Relaxed structures from a DFT study of Sn on B's site beside a vacancy of N in free-standing monolayer h-BN

They can include metastable forms and reference structures, such as a clean host or a free molecule. Learned potentials proposed many of the starting structures, and made any amorphous part.

A slab (B80N80Sn, charge -2), relaxed in HSE06:
161
Lattice="22.4557 0 0 -11.2278 19.4472 0 0 0 16" pbc="T T F"
B 9.971 0.001 6.941
B 12.485 0.001 6.942
B 0 17.292 6.943
N -2.509 18.732 6.939
N 0 18.732 6.932
N 2.51 18.732 6.942
B 7.457 0 6.959
B 15 -0.001 6.962
N 4.911 1.438 7.046
N 7.447 1.44 6.98
N 9.969 1.441 6.96
N 12.488 1.441 6.959
N 15.01 1.44 6.978
N 17.545 1.437 7.044
B 6.172 2.149 7.026
B 16.284 2.148 7.022
B 8.705 2.153 6.987
B 11.228 2.155 6.977
B 13.752 2.153 6.984
N 8.715 3.594 7.028
N 11.228 3.595 7.016
N 13.741 3.594 7.022
B 9.971 4.31 7.044
B 12.485 4.31 7.041
N -2.5 14.414 7.015
N 0 14.416 7.004
N 2.5 14.414 7.026
B -3.753 15.133 7.022
B -1.251 15.135 6.987
B 1.252 15.135 6.993
B 3.754 15.133 7.035
N -3.755 16.572 6.981
N -1.252 16.574 6.951
N 1.253 16.574 6.955
N 3.756 16.571 6.991
B -5.014 17.29 7.011
B -2.508 17.292 6.952
B 2.508 17.292 6.958
B 5.015 17.29 7.02
N -5.017 18.729 6.975
N 5.018 18.729 6.979
B -6.284 19.444 7.031
B 6.285 19.443 7.034
B 3.611 2.136 7.117
B 18.845 2.135 7.113
N 3.692 3.587 7.132
N 6.203 3.591 7.063
N 16.254 3.591 7.054
N 18.765 3.587 7.124
B 4.944 4.301 7.112
B 7.457 4.307 7.066
B 15 4.307 7.056
B 17.513 4.301 7.101
N 4.969 5.751 7.148
N 7.471 5.75 7.108
N 9.975 5.751 7.093
N 12.481 5.751 7.087
N 14.986 5.75 7.094
N 17.487 5.751 7.132
B 6.219 6.469 7.141
B 8.722 6.469 7.121
B 11.228 6.47 7.115
B 13.734 6.469 7.111
B 16.238 6.469 7.124
N 16.226 7.915 7.145
N -4.989 10.084 7.143
N -2.496 10.097 7.135
N 0 10.102 7.142
N 2.497 10.097 7.149
B -3.745 10.811 7.123
B -1.249 10.818 7.117
B 1.249 10.818 7.124
B 3.745 10.812 7.142
N -3.746 12.252 7.092
N -1.249 12.258 7.072
N 1.249 12.258 7.079
N 3.746 12.252 7.11
B -4.997 12.97 7.109
B -2.499 12.975 7.059
B 0 12.977 7.051
B 2.5 12.975 7.072
B 4.997 12.97 7.128
N -4.998 14.409 7.078
N 4.998 14.409 7.095
B -6.251 15.13 7.132
B 6.251 15.13 7.147
N -6.253 16.566 7.098
N 6.254 16.566 7.109
N -7.512 18.724 7.132
N 7.513 18.724 7.137
N 2.335 1.426 7.191
N 20.122 1.426 7.19
B -0.982 2.157 7.205
B 0.983 2.157 7.207
B -2.449 4.309 7.212
B 2.45 4.309 7.22
N -2.478 5.766 7.212
N 2.479 5.766 7.223
B -3.724 6.477 7.17
B -1.246 6.504 7.23
B 1.246 6.504 7.236
B 3.725 6.477 7.185
N -3.736 7.925 7.163
N -1.248 7.947 7.199
N 1.248 7.947 7.206
N 3.737 7.925 7.181
N 6.23 7.914 7.165
N 8.728 7.912 7.166
N 11.228 7.911 7.165
N 13.728 7.912 7.153
B -4.984 8.64 7.151
B 4.985 8.64 7.171
B 7.48 8.635 7.179
B 9.978 8.633 7.192
B 12.478 8.633 7.185
B 14.977 8.635 7.161
B -2.495 8.655 7.168
B 0 8.661 7.187
B 2.495 8.655 7.181
N 4.99 10.084 7.165
N 7.484 10.077 7.204
N 9.98 10.074 7.244
N 12.476 10.074 7.236
N 14.972 10.077 7.184
B -6.238 10.803 7.163
B 6.239 10.803 7.184
B 8.734 10.801 7.246
B 13.723 10.801 7.232
N -6.24 12.244 7.158
N 6.241 12.243 7.18
B 7.49 12.966 7.236
B 14.966 12.966 7.219
N -7.491 14.402 7.223
N 7.491 14.402 7.238
B -7.511 17.289 7.209
B 7.511 17.288 7.217
N -1.203 3.614 7.272
N 1.204 3.614 7.276
B 0 4.371 7.28
N 0 5.807 7.264
B 11.228 10.799 7.278
N 8.735 12.24 7.286
N 13.721 12.24 7.272
N 11.228 12.237 7.351
B 9.984 12.969 7.365
B 12.473 12.969 7.358
N 12.473 14.403 7.446
B 8.74 15.129 7.362
B 13.717 15.13 7.352
N -8.738 16.558 7.386
N 8.739 16.558 7.393
B -8.771 19.429 7.395
B 8.772 19.429 7.397
N 9.984 14.402 7.452
B 11.229 15.144 7.559
B -9.96 17.305 7.704
B 9.962 17.305 7.706
N 11.229 16.567 7.755
N -9.856 18.699 7.906
N 9.858 18.7 7.907
Sn 0.002 0.367 9.068

A slab (B80N80Sn, charge +2), relaxed in HSE06:
161
Lattice="22.4557 0 0 -11.2278 19.4472 0 0 0 16" pbc="T T F"
B 9.989 0 7.313
B 12.467 0 7.31
N 9.986 1.442 7.313
N 12.47 1.442 7.31
B 11.228 2.168 7.312
N 11.228 3.608 7.338
N -1.245 16.556 7.345
N 1.245 16.556 7.343
B 0 17.279 7.32
N 0 18.722 7.295
B 7.517 -0.001 7.441
B 14.939 -0.001 7.433
N 7.506 1.442 7.441
N 14.95 1.442 7.433
B 8.751 2.169 7.373
B 13.705 2.169 7.367
N 8.741 3.608 7.393
N 13.715 3.608 7.387
B 9.987 4.333 7.376
B 12.469 4.333 7.373
N 9.983 5.771 7.418
N 12.472 5.771 7.415
B 11.228 6.495 7.437
B 0 12.953 7.448
N -2.492 14.393 7.432
N 0 14.392 7.394
N 2.492 14.393 7.43
B -1.245 15.114 7.386
B 1.245 15.114 7.384
N 3.733 16.556 7.448
B -2.485 17.278 7.378
B 2.485 17.278 7.373
N -2.483 18.722 7.358
N 2.483 18.722 7.352
B 7.507 4.334 7.473
B 14.949 4.334 7.465
N 7.494 5.77 7.49
N 14.962 5.77 7.483
B 8.743 6.494 7.467
B 13.713 6.494 7.462
B 16.199 6.494 7.546
N 8.738 7.931 7.508
N 11.228 7.933 7.494
N 13.718 7.931 7.504
N 16.211 7.927 7.548
B 7.494 8.651 7.541
B 9.984 8.653 7.528
B 12.472 8.653 7.526
B 14.961 8.651 7.537
B -3.745 10.798 7.545
B -1.248 10.795 7.54
B 1.248 10.795 7.541
B 3.745 10.798 7.546
N -3.741 12.234 7.514
N -1.247 12.23 7.479
N 1.247 12.23 7.479
N 3.741 12.234 7.513
B -4.987 12.954 7.545
B -2.493 12.953 7.472
B 2.493 12.953 7.471
B 4.987 12.954 7.544
N -4.984 14.395 7.544
N 4.984 14.395 7.54
B -3.735 15.112 7.473
B 3.735 15.112 7.469
N -3.733 16.556 7.453
B 4.965 17.272 7.548
N 4.955 18.72 7.542
B 6.286 2.171 7.564
B 16.17 2.171 7.555
N 6.257 3.607 7.56
N 16.199 3.607 7.551
N 5.004 5.767 7.631
N 17.452 5.767 7.624
B 6.257 6.494 7.553
N -3.749 7.92 7.625
N 3.749 7.92 7.63
N 6.245 7.927 7.554
B -2.502 8.641 7.63
B 2.502 8.641 7.633
B 5.001 8.647 7.579
B 17.455 8.647 7.574
N -4.993 10.081 7.558
N -2.496 10.072 7.567
N 0 10.068 7.577
N 2.496 10.072 7.569
N 4.993 10.081 7.561
N 7.49 10.089 7.573
N 9.983 10.093 7.591
N 12.473 10.093 7.59
N 14.966 10.089 7.57
B 6.242 10.803 7.571
B 8.737 10.81 7.611
B 11.228 10.811 7.631
B 13.719 10.81 7.609
B 16.214 10.803 7.569
N -6.238 12.242 7.586
N 6.238 12.242 7.586
B -6.224 15.107 7.643
B 6.224 15.107 7.638
B -4.965 17.272 7.556
N -4.955 18.72 7.551
N 5.042 1.44 7.723
N 17.414 1.44 7.713
B 5.032 4.339 7.666
B 17.424 4.339 7.658
B 3.767 6.495 7.685
B 18.689 6.495 7.68
N -1.249 7.91 7.698
N 1.249 7.91 7.7
B 0 8.64 7.66
N 8.736 12.252 7.675
N 11.228 12.254 7.72
N 13.72 12.252 7.675
B -7.483 12.958 7.656
B 7.483 12.958 7.655
N -7.478 14.401 7.713
N 7.478 14.401 7.71
N -6.215 16.553 7.676
N 6.215 16.553 7.669
B -6.161 19.44 7.718
B 6.161 19.44 7.708
N 3.775 3.608 7.833
N 18.681 3.608 7.826
N -2.509 5.765 7.8
N 2.509 5.765 7.805
B -1.258 6.49 7.802
B 1.258 6.49 7.804
B 9.981 12.968 7.754
B 12.474 12.968 7.754
B 8.717 15.106 7.849
B 3.854 2.182 7.895
B 18.602 2.182 7.887
B 2.557 4.359 7.911
B 19.899 4.358 7.906
N 0 5.749 7.895
N 9.98 14.416 7.872
N 12.475 14.416 7.873
B -8.718 15.106 7.852
B -7.439 17.253 7.861
B 7.438 17.253 7.854
N -7.393 18.71 7.907
N 7.393 18.71 7.899
B 0 4.35 8.048
B 11.228 15.127 7.974
N -8.702 16.551 7.98
N 8.702 16.551 7.976
N -1.267 3.616 8.104
N 1.266 3.616 8.107
N 2.601 1.427 8.163
N 19.855 1.427 8.158
B 1.537 2.288 8.237
B 20.92 2.287 8.234
N 11.228 16.588 8.184
B -9.932 17.242 8.219
B 9.931 17.241 8.216
B -8.571 19.395 8.186
B 8.57 19.395 8.18
N -9.773 18.675 8.449
N 9.771 18.675 8.446
Sn -0.001 0.47 8.705

A slab (B80N80Sn, charge +1, net moment 1 μB), relaxed in HSE06:
161
Lattice="22.4557 0 0 -11.2278 19.4472 0 0 0 16" pbc="T T F"
B 9.983 0.001 7.123
B 12.473 0.001 7.123
N 9.981 1.443 7.135
N 12.476 1.443 7.135
B 11.228 2.164 7.143
N -1.247 16.564 7.132
N 1.248 16.564 7.132
B -2.492 17.284 7.147
B 0.001 17.285 7.12
B 2.493 17.284 7.146
N -2.492 18.727 7.137
N 0.001 18.727 7.111
N 2.493 18.727 7.136
B 7.496 0 7.18
B 14.961 0 7.179
N 7.487 1.443 7.194
N 14.97 1.443 7.193
B 8.737 2.164 7.171
B 13.72 2.164 7.171
N 8.734 3.604 7.197
N 11.228 3.605 7.171
N 13.723 3.604 7.197
B 7.492 4.327 7.245
B 9.983 4.326 7.196
B 12.474 4.326 7.196
B 14.964 4.327 7.245
N 9.981 5.766 7.231
N 12.475 5.766 7.231
B 11.228 6.488 7.247
N -1.247 12.24 7.234
N 1.248 12.24 7.233
B -2.495 12.962 7.227
B 0.001 12.962 7.21
B 2.496 12.962 7.226
N -2.494 14.402 7.192
N 0.001 14.401 7.17
N 2.495 14.402 7.191
B -3.741 15.121 7.213
B -1.247 15.122 7.161
B 1.248 15.122 7.161
B 3.742 15.121 7.211
N -3.74 16.563 7.188
N 3.742 16.563 7.187
B -4.984 17.28 7.243
B 4.985 17.28 7.242
N -4.979 18.725 7.228
N 4.98 18.725 7.226
N 4.994 1.441 7.346
N 17.463 1.441 7.345
B 6.248 2.164 7.268
B 16.208 2.165 7.267
N 6.24 3.603 7.283
N 16.217 3.603 7.283
B 5.004 4.328 7.35
B 17.453 4.328 7.35
N 4.993 5.762 7.341
N 7.488 5.765 7.266
N 14.969 5.765 7.266
N 17.464 5.762 7.341
B 6.246 6.487 7.302
B 8.737 6.488 7.26
B 13.72 6.488 7.26
B 16.211 6.487 7.302
N -3.744 7.922 7.344
N 3.745 7.922 7.343
N 6.241 7.924 7.307
N 8.735 7.926 7.291
N 11.228 7.927 7.288
N 13.722 7.926 7.291
N 16.216 7.924 7.307
B -2.499 8.646 7.342
B 2.5 8.646 7.342
B 4.996 8.646 7.317
B 7.49 8.648 7.306
B 9.983 8.648 7.31
B 12.474 8.648 7.31
B 14.966 8.648 7.307
B 17.461 8.646 7.318
N -4.991 10.083 7.305
N -2.495 10.08 7.3
N 0.001 10.079 7.302
N 2.496 10.08 7.3
N 4.992 10.083 7.304
N 7.488 10.087 7.327
N 14.968 10.087 7.328
B -6.24 10.805 7.317
B -3.744 10.803 7.288
B -1.248 10.803 7.279
B 1.249 10.803 7.278
B 3.745 10.803 7.287
B 6.241 10.805 7.316
N -6.238 12.244 7.321
N -3.742 12.241 7.26
N 3.743 12.241 7.259
N 6.239 12.244 7.32
B -4.99 12.961 7.281
B 4.991 12.961 7.28
N -4.989 14.401 7.267
N 4.99 14.401 7.266
B -6.234 15.117 7.334
B 6.235 15.117 7.332
N -6.23 16.559 7.334
N 6.231 16.559 7.332
B -6.211 19.442 7.326
B 6.212 19.442 7.325
N 3.745 3.601 7.44
N 18.711 3.601 7.439
N -2.497 5.763 7.441
N 2.498 5.763 7.441
B -1.253 6.492 7.442
B 1.254 6.492 7.442
B 3.753 6.489 7.374
B 18.703 6.489 7.374
N -1.248 7.92 7.381
N 1.249 7.92 7.381
B 0.001 8.646 7.357
N 9.982 10.088 7.356
N 12.475 10.088 7.356
B 8.736 10.808 7.362
B 11.228 10.809 7.389
B 13.721 10.808 7.363
N 8.736 12.249 7.408
N 13.721 12.249 7.409
B -7.485 12.963 7.377
B 7.486 12.963 7.376
N -7.484 14.404 7.405
N 7.485 14.404 7.403
B 3.771 2.167 7.466
B 18.685 2.167 7.465
B 2.52 4.34 7.498
B 19.937 4.34 7.497
N 0.001 5.762 7.494
N 11.228 12.25 7.46
B 9.983 12.97 7.48
B 12.474 12.97 7.481
B -8.727 15.118 7.526
B 8.728 15.118 7.525
B -7.468 17.269 7.468
B 7.469 17.269 7.466
N -7.445 18.718 7.453
N 7.446 18.718 7.452
N 2.502 1.428 7.643
N 19.955 1.428 7.642
N -1.244 3.608 7.614
N 1.245 3.608 7.614
B 0.001 4.348 7.581
N 9.982 14.413 7.577
N 12.474 14.413 7.577
N -8.719 16.559 7.605
N 8.72 16.559 7.604
B 1.355 2.227 7.706
B 21.102 2.227 7.705
B 11.228 15.135 7.678
B -8.654 19.403 7.726
B 8.655 19.403 7.725
N 11.228 16.581 7.878
B -9.946 17.271 7.874
B 9.947 17.271 7.873
N -9.815 18.69 8.09
N 9.816 18.69 8.09
Sn 0 0.419 8.889

A slab (B80N80Sn), relaxed in HSE06:
161
Lattice="22.4557 0 0 -11.2278 19.4472 0 0 0 16" pbc="T T F"
B 9.976 0.001 7.028
B 12.48 0.001 7.026
B 14.985 0.001 7.048
N 9.973 1.442 7.049
B 1.249 10.811 7.048
N -1.248 12.25 7.029
N 1.249 12.25 7.024
B -2.498 12.97 7.039
B 0 12.971 7.015
B 2.498 12.97 7.028
N -2.498 14.41 7.026
N 0 14.411 7
N 2.499 14.41 7.013
B -1.25 15.131 7.006
B 1.25 15.131 7
B 3.749 15.129 7.035
N -3.75 16.57 7.043
N -1.25 16.571 7.002
N 1.251 16.572 6.996
N 3.751 16.57 7.026
B -2.502 17.29 7.02
B 0 17.29 7.001
B 2.502 17.29 7.01
N -2.503 18.731 7.027
N 0 18.731 7.013
N 2.504 18.731 7.021
B 7.471 0 7.054
N 7.46 1.442 7.073
N 12.483 1.442 7.05
N 14.995 1.442 7.075
B 6.202 2.155 7.113
B 8.717 2.158 7.07
B 11.228 2.158 7.061
B 13.738 2.158 7.073
B 16.254 2.156 7.118
N 6.217 3.596 7.121
N 8.722 3.598 7.091
N 11.228 3.598 7.086
N 13.733 3.598 7.098
N 16.239 3.596 7.132
B 4.971 4.314 7.144
B 7.472 4.315 7.108
B 9.976 4.316 7.097
B 12.48 4.316 7.102
B 14.983 4.315 7.12
N 4.979 5.755 7.131
N 7.477 5.756 7.117
N 9.977 5.757 7.118
N 12.478 5.757 7.124
N 14.978 5.756 7.131
N 17.477 5.755 7.146
B -3.738 6.484 7.144
B 3.738 6.483 7.133
B 6.231 6.477 7.121
B 8.729 6.477 7.124
B 11.228 6.477 7.132
B 13.727 6.477 7.135
B 16.225 6.477 7.136
N -3.74 7.924 7.119
N -1.248 7.933 7.112
N 1.248 7.933 7.108
N 3.74 7.923 7.108
N 6.234 7.918 7.119
N 8.731 7.918 7.141
N 16.222 7.918 7.134
B -4.99 8.643 7.12
B 4.99 8.644 7.107
B 7.484 8.64 7.134
B 14.972 8.64 7.149
B -2.497 8.651 7.1
B 0 8.654 7.092
B 2.497 8.651 7.093
N -4.99 10.084 7.11
N -2.496 10.089 7.073
N 0 10.091 7.058
N 2.496 10.089 7.066
N 4.991 10.084 7.096
N 7.486 10.081 7.147
B -6.239 10.804 7.138
B -3.745 10.808 7.082
B -1.249 10.811 7.052
B 3.745 10.808 7.07
B 6.24 10.804 7.121
N -6.24 12.243 7.143
N -3.745 12.248 7.069
N 3.745 12.248 7.054
N 6.24 12.244 7.125
B -4.994 12.967 7.102
B 4.995 12.967 7.083
N -4.994 14.406 7.097
N 4.995 14.407 7.076
B -3.748 15.129 7.053
B 6.245 15.125 7.138
N 6.246 16.565 7.136
B -5.002 17.287 7.084
B 5.003 17.287 7.069
N -5.004 18.73 7.072
N 5.005 18.73 7.062
B -6.258 19.443 7.136
B 6.258 19.444 7.129
N 4.939 1.441 7.153
N 17.517 1.442 7.153
B 3.674 2.151 7.218
B 18.781 2.152 7.221
N 3.712 3.592 7.186
N 18.744 3.592 7.195
B -2.482 4.325 7.213
B 2.482 4.325 7.206
B 17.485 4.314 7.156
B 0 4.36 7.239
N -2.487 5.764 7.17
N 0 5.784 7.179
N 2.487 5.764 7.162
B -1.249 6.498 7.154
B 1.25 6.498 7.15
N 11.228 7.917 7.157
N 13.725 7.917 7.152
B 9.98 8.639 7.164
B 12.476 8.639 7.17
N 9.98 10.079 7.198
N 12.475 10.079 7.205
N 14.97 10.081 7.162
B 8.734 10.803 7.19
B 11.228 10.802 7.233
B 13.722 10.803 7.202
N 8.735 12.243 7.228
N 13.721 12.243 7.241
B 7.489 12.964 7.186
B 14.968 12.964 7.204
N -7.488 14.402 7.227
N 7.489 14.402 7.207
B -6.244 15.125 7.159
N -6.245 16.565 7.156
N -7.49 18.725 7.23
N 7.49 18.725 7.22
N 2.384 1.433 7.337
N 20.072 1.434 7.336
B -1.135 2.189 7.345
B 1.135 2.189 7.344
N -1.223 3.61 7.27
N 1.223 3.61 7.267
N 11.228 12.241 7.298
B 9.983 12.967 7.309
B 12.473 12.967 7.316
B 8.735 15.122 7.333
B 13.721 15.122 7.347
B -7.495 17.281 7.268
B 7.495 17.281 7.253
N 9.983 14.404 7.402
N 12.473 14.404 7.41
N -8.732 16.556 7.407
N 8.732 16.556 7.394
B 11.228 15.135 7.514
B -8.734 19.414 7.49
B 8.734 19.414 7.484
N 11.227 16.565 7.721
B -9.957 17.284 7.7
B 9.956 17.284 7.693
N -9.85 18.687 7.926
N 9.849 18.686 7.921
Sn -0.002 0.343 9.004

A slab (B80N80Sn), relaxed in HSE06:
161
Lattice="22.4557 0 0 -11.2278 19.4472 0 0 0 16" pbc="T T F"
B 9.975 0.002 7.03
B 12.48 0.002 7.029
B 14.985 0.002 7.05
N -1.248 12.251 7.044
N 1.248 12.251 7.042
B -2.498 12.971 7.037
B 0 12.972 7.026
B 2.498 12.971 7.034
N -2.498 14.411 7.011
N 0 14.412 6.997
N 2.498 14.411 7.008
B -3.749 15.13 7.027
B -1.25 15.132 6.996
B 1.25 15.132 6.995
B 3.749 15.13 7.024
N -3.751 16.571 7.016
N -1.25 16.573 6.989
N 1.25 16.573 6.988
N 3.751 16.571 7.014
B -2.502 17.291 7.005
B 0 17.291 6.994
B 2.502 17.291 7.003
N -2.504 18.732 7.021
N 0 18.732 7.012
N 2.504 18.732 7.019
B 7.471 0.002 7.051
N 7.46 1.443 7.085
N 9.973 1.443 7.061
N 12.483 1.443 7.061
N 14.996 1.443 7.085
B 6.202 2.156 7.133
B 8.717 2.158 7.086
B 11.228 2.159 7.075
B 13.739 2.158 7.086
B 16.254 2.156 7.134
N 8.722 3.599 7.114
N 11.228 3.599 7.103
N 13.733 3.599 7.115
B 7.472 4.316 7.138
B 9.976 4.317 7.117
B 12.48 4.317 7.117
B 14.983 4.316 7.139
N 7.477 5.757 7.146
N 9.977 5.757 7.133
N 12.478 5.757 7.134
N 14.979 5.757 7.149
B 8.729 6.477 7.141
B 11.228 6.477 7.139
B 13.727 6.477 7.144
N 6.234 7.919 7.146
N 8.73 7.918 7.147
B -4.989 8.644 7.144
B 4.989 8.644 7.139
B 7.484 8.641 7.144
B 14.972 8.641 7.148
B 2.497 8.653 7.148
N -4.99 10.084 7.119
N -2.496 10.09 7.109
N 0 10.093 7.107
N 2.496 10.09 7.105
N 4.99 10.084 7.113
N 7.485 10.081 7.143
N 14.97 10.081 7.147
B -6.239 10.804 7.126
B -3.745 10.809 7.096
B -1.249 10.813 7.086
B 1.249 10.813 7.084
B 3.745 10.809 7.091
B 6.239 10.804 7.121
N -6.24 12.244 7.117
N -3.745 12.248 7.064
N 3.745 12.248 7.06
N 6.24 12.244 7.112
B -4.994 12.968 7.079
B 4.994 12.968 7.075
N -4.995 14.407 7.063
N 4.995 14.407 7.06
B -6.245 15.126 7.119
B 6.245 15.126 7.116
N -6.246 16.566 7.119
N 6.246 16.566 7.117
B -5.003 17.289 7.058
B 5.003 17.289 7.056
N -5.005 18.732 7.058
N 5.005 18.732 7.056
B -6.258 19.445 7.13
B 6.258 19.445 7.129
N 4.938 1.442 7.167
N 17.517 1.442 7.167
B 3.674 2.152 7.244
B 18.782 2.152 7.244
N 3.712 3.593 7.231
N 6.217 3.597 7.154
N 16.239 3.597 7.156
N 18.744 3.593 7.233
B 4.971 4.315 7.187
B 17.485 4.314 7.19
N -2.487 5.766 7.233
N 2.487 5.766 7.23
N 4.979 5.756 7.18
N 17.477 5.756 7.183
B -3.737 6.485 7.194
B -1.25 6.5 7.226
B 1.25 6.5 7.225
B 3.738 6.485 7.19
B 6.231 6.478 7.157
B 16.225 6.478 7.161
N -3.74 7.925 7.164
N -1.248 7.935 7.18
N 1.248 7.935 7.178
N 3.74 7.925 7.159
N 11.228 7.918 7.153
N 13.725 7.918 7.15
N 16.222 7.919 7.151
B 9.98 8.639 7.158
B 12.476 8.639 7.16
B -2.497 8.653 7.152
B 0 8.656 7.156
N 9.98 10.079 7.18
N 12.475 10.079 7.181
B 8.734 10.803 7.173
B 11.228 10.802 7.206
B 13.722 10.803 7.176
N 8.735 12.243 7.201
N 13.721 12.243 7.204
B 7.489 12.964 7.163
B 14.967 12.964 7.166
N -7.489 14.403 7.182
N 7.489 14.403 7.18
B -7.496 17.282 7.237
B 7.496 17.282 7.236
N -7.491 18.726 7.215
N 7.491 18.726 7.215
N -1.223 3.611 7.323
N 1.223 3.611 7.322
B -2.482 4.326 7.266
B 2.482 4.326 7.264
B 0 4.362 7.303
N 0 5.786 7.256
N 11.228 12.241 7.261
B 9.983 12.967 7.275
B 12.473 12.967 7.276
B 8.735 15.122 7.302
B 13.72 15.122 7.304
N 2.384 1.434 7.355
N 20.072 1.433 7.356
B -1.135 2.188 7.377
B 1.135 2.189 7.377
N 9.983 14.404 7.366
N 12.473 14.404 7.367
N -8.733 16.556 7.371
N 8.733 16.556 7.37
B 11.228 15.134 7.478
B -8.735 19.412 7.487
B 8.734 19.412 7.488
N 11.228 16.562 7.693
B -9.957 17.281 7.674
B 9.956 17.281 7.675
N -9.85 18.681 7.917
N 9.849 18.68 7.92
Sn 0 0.324 9.012

A slab (B80N80Sn, charge -1, net moment 1 μB), relaxed in HSE06:
161
Lattice="22.4557 0 0 -11.2278 19.4472 0 0 0 16" pbc="T T F"
B 9.971 0 6.933
B 12.486 0 6.929
B 15 -0.001 6.949
N 9.969 1.44 6.947
N 12.488 1.44 6.942
N -2.51 18.731 6.941
N 0 18.732 6.926
N 2.511 18.731 6.933
B 7.456 -0.001 6.961
N 7.446 1.439 6.975
N 15.01 1.439 6.962
N 17.545 1.438 7.035
B 6.173 2.148 7.029
B 16.283 2.149 7.012
B 8.705 2.153 6.98
B 11.228 2.154 6.963
B 13.751 2.153 6.97
N 8.715 3.594 7.028
N 11.228 3.595 7.011
N 13.741 3.594 7.016
B 9.971 4.31 7.05
B 12.485 4.31 7.043
B -1.251 15.134 7.034
B 1.252 15.134 7.031
N -3.755 16.571 7.017
N -1.252 16.573 6.977
N 1.253 16.573 6.973
N 3.756 16.57 7.006
B -5.014 17.289 7.04
B -2.508 17.291 6.972
B 0 17.291 6.954
B 2.509 17.291 6.965
B 5.015 17.289 7.026
N -5.018 18.728 6.987
N 5.019 18.728 6.973
B -6.284 19.442 7.043
B 6.285 19.443 7.028
N 4.911 1.438 7.052
B 3.614 2.137 7.128
B 18.842 2.137 7.111
N 6.202 3.591 7.072
N 16.254 3.592 7.051
N 18.764 3.587 7.132
B 4.945 4.301 7.135
B 7.457 4.307 7.077
B 14.999 4.307 7.059
B 17.511 4.302 7.11
N 7.471 5.75 7.136
N 9.975 5.751 7.116
N 12.481 5.751 7.108
N 14.986 5.75 7.115
B 11.228 6.469 7.146
B 13.734 6.469 7.142
B -2.499 12.975 7.136
B 0.001 12.977 7.121
B 2.5 12.975 7.133
N -4.997 14.408 7.146
N -2.499 14.414 7.078
N 0.001 14.416 7.057
N 2.5 14.414 7.072
N 4.998 14.408 7.136
B -3.753 15.132 7.078
B 3.754 15.132 7.068
N -6.253 16.565 7.14
N 6.254 16.565 7.125
N 7.513 18.723 7.137
N 2.336 1.427 7.206
N 20.12 1.427 7.194
B -0.991 2.16 7.221
B 0.99 2.159 7.231
N 3.692 3.587 7.155
B -2.452 4.311 7.226
B 2.452 4.31 7.246
N -2.479 5.766 7.245
N 4.97 5.75 7.184
N 17.487 5.751 7.157
B -3.725 6.477 7.209
B 3.726 6.477 7.234
B 6.219 6.469 7.181
B 8.723 6.469 7.156
B 16.237 6.469 7.156
N -3.736 7.925 7.223
N 3.737 7.924 7.245
N 6.231 7.914 7.22
N 8.729 7.911 7.218
N 11.228 7.91 7.217
N 13.728 7.911 7.204
N 16.226 7.914 7.198
B -4.984 8.64 7.215
B 4.985 8.64 7.235
B 7.48 8.634 7.237
B 12.478 8.633 7.244
B 14.976 8.634 7.222
B -2.495 8.655 7.238
N -4.989 10.084 7.223
N -2.496 10.097 7.218
N 0 10.102 7.227
N 2.497 10.097 7.226
N 4.99 10.084 7.235
B -6.238 10.803 7.244
B -3.745 10.812 7.207
B -1.248 10.818 7.202
B 1.249 10.818 7.204
B 3.745 10.811 7.213
N -6.24 12.243 7.243
N 6.241 12.243 7.242
N -3.745 12.252 7.177
N -1.248 12.258 7.153
N 1.249 12.258 7.152
N 3.746 12.252 7.175
B -4.996 12.97 7.189
B 4.997 12.97 7.185
B -6.25 15.129 7.192
B 6.251 15.129 7.18
B -7.51 17.288 7.242
B 7.511 17.288 7.227
N -7.512 18.723 7.153
N -1.204 3.615 7.28
N 1.204 3.614 7.293
B 0 4.371 7.299
N 0 5.806 7.305
N 2.479 5.765 7.267
B -1.246 6.504 7.278
B 1.246 6.504 7.289
N -1.248 7.946 7.266
N 1.249 7.946 7.276
B 9.979 8.632 7.25
B 0 8.661 7.261
B 2.495 8.655 7.252
N 7.485 10.076 7.271
N 9.98 10.073 7.314
N 12.476 10.073 7.31
N 14.972 10.077 7.261
B 6.239 10.803 7.251
B 8.734 10.8 7.314
B 13.723 10.8 7.309
B 7.49 12.965 7.293
B 14.967 12.965 7.298
N -7.49 14.402 7.291
N 7.491 14.402 7.282
B 11.228 10.798 7.351
N 8.735 12.239 7.351
N 11.228 12.236 7.424
N 13.721 12.239 7.352
B 9.983 12.968 7.428
B 12.473 12.968 7.43
B 8.74 15.129 7.399
B 13.717 15.129 7.408
N -8.737 16.558 7.425
N 8.739 16.558 7.413
B -8.77 19.429 7.412
B 8.771 19.43 7.398
N 9.983 14.403 7.502
N 12.473 14.403 7.507
B 11.228 15.145 7.605
B -9.96 17.306 7.732
B 9.96 17.306 7.723
N 11.228 16.57 7.785
N -9.856 18.702 7.925
N 9.856 18.703 7.913
Sn -0.004 0.366 9.074
